Relaxed structures: P21/m HfS3(001) on Fm-3m MgS(100)

3 cells of HfS3(001) on 4 of MgS(100), with [100] along [001]; the film is strained by +1.7% and −3.8% in the plane and +1.4% along its normal. The learned potential PET-MAD placed the film on the substrate, for up to three pairs of terminations. DFT then relaxed up to 6 Å on each side of the interface, with the rest of the substrate held and the rest of the film rigid, and the same atoms of each slab alone.

The interface (18 Hf, 28 Mg and 82 S atoms), relaxed in r2SCAN+rVV10:
128
Lattice="3.6629 3.6629 0 -7.3259 7.3259 0 0 0 56" pbc="T T F"
S -1.833 5.491 6.557
S 1.83 5.491 6.557
S -5.496 9.153 6.557
S -1.833 9.153 6.557
Mg -0.003 3.662 6.741
Mg 3.66 3.662 6.741
Mg -3.666 7.325 6.741
Mg -0.003 7.325 6.741
Mg 1.831 1.831 9.169
S -0.001 3.66 9.249
Mg -1.832 5.494 9.169
Mg 1.831 5.494 9.169
S -3.664 7.323 9.249
S -0.001 7.323 9.249
Mg -1.832 9.156 9.169
S -3.664 10.986 9.249
Mg 0 0 11.812
S -1.831 1.832 11.812
S 1.831 1.832 11.812
Mg -3.663 3.663 11.812
Mg 0 3.663 11.812
S -5.494 5.494 11.812
S -1.831 5.494 11.812
Mg -3.663 7.326 11.812
S 0 0 14.403
Mg -1.831 1.832 14.403
Mg 1.831 1.832 14.403
S -3.663 3.663 14.403
S 0 3.663 14.403
Mg -5.494 5.494 14.403
Mg -1.831 5.494 14.403
S -3.663 7.326 14.403
Mg 0 0 16.993
S -1.831 1.831 16.993
S 1.831 1.832 16.993
Mg -3.663 3.663 16.993
Mg 0 3.663 16.993
S -5.494 5.494 16.993
S -1.831 5.494 16.993
Mg -3.663 7.326 16.993
Mg -1.83 1.834 19.622
S -3.663 3.662 19.569
S 0.001 3.664 19.562
S 3.662 3.663 19.568
Mg -5.494 5.494 19.624
Mg -1.836 5.499 19.623
S -3.663 7.326 19.576
Mg -5.49 9.152 19.623
Mg -3.659 3.659 22.089
Mg 0.006 3.668 22.06
Mg 3.658 3.666 22.083
Mg -3.664 7.326 22.113
S -1.828 1.835 22.234
S 1.831 1.831 22.232
S -1.831 5.495 22.23
S -1.833 9.155 22.227
S -0.383 0.869 25.431
S -2.871 3.373 25.415
S -3.915 7.156 25.361
S 1.039 2.387 25.549
S -1.359 4.799 25.564
S -5.381 5.696 25.611
Hf -0.948 2.802 27.081
Hf -3.359 5.276 27.084
Hf -5.797 7.72 27.084
S 0.9 4.65 27.945
S -1.534 7.1 27.947
S -3.976 9.543 27.947
S 0.29 1.599 28.967
S -2.152 4.038 28.968
S -4.579 6.497 28.97
Hf 2.127 3.433 29.832
Hf -0.315 5.875 29.832
Hf -2.757 8.317 29.832
S 0.166 3.933 31.434
S 1.649 5.39 31.42
S -2.276 6.375 31.434
S -0.793 7.832 31.42
S -4.718 8.816 31.434
S -3.235 10.274 31.42
S 0.179 1.48 34.52
S 2.367 3.678 34.539
S -2.262 3.922 34.52
S -0.075 6.12 34.539
S -4.705 6.364 34.52
S -2.517 8.562 34.539
Hf -1.772 1.975 36.125
Hf -4.214 4.417 36.125
Hf -6.656 6.859 36.125
S 0.059 3.808 36.992
S -2.383 6.25 36.992
S -4.825 8.692 36.992
S -0.55 0.756 38.007
S -2.992 3.198 38.007
S -5.434 5.64 38.007
Hf 1.279 2.586 38.876
Hf -1.162 5.028 38.876
Hf -3.604 7.47 38.876
S -0.681 3.085 40.477
S 0.802 4.543 40.463
S -3.123 5.527 40.477
S -1.64 6.985 40.463
S -5.565 7.969 40.477
S -4.082 9.427 40.463
S 1.52 2.831 43.583
S 2.995 4.296 43.564
S -0.922 5.273 43.583
S 0.553 6.738 43.564
S -3.364 7.715 43.583
S -1.889 9.179 43.564
Hf 1.044 4.791 45.168
Hf -1.398 7.233 45.168
Hf -3.84 9.675 45.168
S -0.786 2.96 46.027
S -3.228 5.402 46.027
S -5.67 7.844 46.027
S 2.266 3.572 47.042
S -0.176 6.014 47.042
S -2.618 8.456 47.042
Hf 0.433 1.737 47.906
Hf -2.009 4.179 47.906
Hf -4.451 6.621 47.906
S -1.523 2.225 49.505
S -0.05 3.696 49.495
S -3.965 4.667 49.505
S -2.492 6.138 49.495
S -6.407 7.109 49.505
S -4.934 8.58 49.495

The strained slab of P21/m HfS3(001) alone (18 Hf and 54 S atoms), relaxed in r2SCAN+rVV10:
72
Lattice="3.6629 3.6629 0 -7.3259 7.3259 0 0 0 38.4" pbc="T T F"
S -0.442 0.864 7.191
S 1.031 2.34 7.193
S -2.884 3.306 7.191
S -1.411 4.782 7.194
S -5.326 5.747 7.191
S -3.853 7.224 7.193
Hf -0.927 2.822 8.784
Hf -3.369 5.264 8.784
Hf -5.811 7.706 8.784
S 0.904 4.653 9.649
S -1.538 7.095 9.649
S -3.98 9.537 9.649
S 0.294 1.601 10.668
S -2.148 4.043 10.668
S -4.59 6.484 10.668
Hf 2.125 3.43 11.533
Hf -0.317 5.872 11.533
Hf -2.759 8.314 11.533
S 0.164 3.93 13.134
S 1.648 5.388 13.12
S -2.278 6.372 13.134
S -0.794 7.83 13.12
S -4.72 8.814 13.134
S -3.236 10.271 13.12
S 0.178 1.477 16.22
S 2.365 3.675 16.24
S -2.264 3.919 16.22
S -0.077 6.117 16.24
S -4.706 6.361 16.22
S -2.518 8.559 16.24
Hf -1.773 1.972 17.825
Hf -4.215 4.414 17.825
Hf -6.657 6.856 17.825
S 0.057 3.805 18.692
S -2.385 6.247 18.692
S -4.827 8.689 18.692
S -0.551 0.753 19.707
S -2.993 3.195 19.707
S -5.435 5.637 19.707
Hf 1.278 2.583 20.576
Hf -1.164 5.025 20.576
Hf -3.606 7.467 20.576
S -0.683 3.083 22.177
S 0.8 4.54 22.163
S -3.125 5.524 22.177
S -1.642 6.982 22.163
S -5.567 7.966 22.177
S -4.084 9.424 22.163
S 1.518 2.828 25.283
S 2.994 4.293 25.264
S -0.924 5.27 25.283
S 0.551 6.735 25.264
S -3.366 7.712 25.283
S -1.89 9.177 25.264
Hf 1.042 4.788 26.868
Hf -1.4 7.23 26.868
Hf -3.842 9.672 26.868
S -0.787 2.957 27.727
S -3.229 5.399 27.727
S -5.671 7.841 27.727
S 2.264 3.569 28.742
S -0.178 6.011 28.742
S -2.62 8.453 28.742
Hf 0.431 1.735 29.606
Hf -2.011 4.176 29.606
Hf -4.453 6.619 29.606
S -1.525 2.222 31.205
S -0.052 3.694 31.195
S -3.967 4.664 31.205
S -2.494 6.136 31.195
S -6.409 7.106 31.205
S -4.936 8.578 31.195
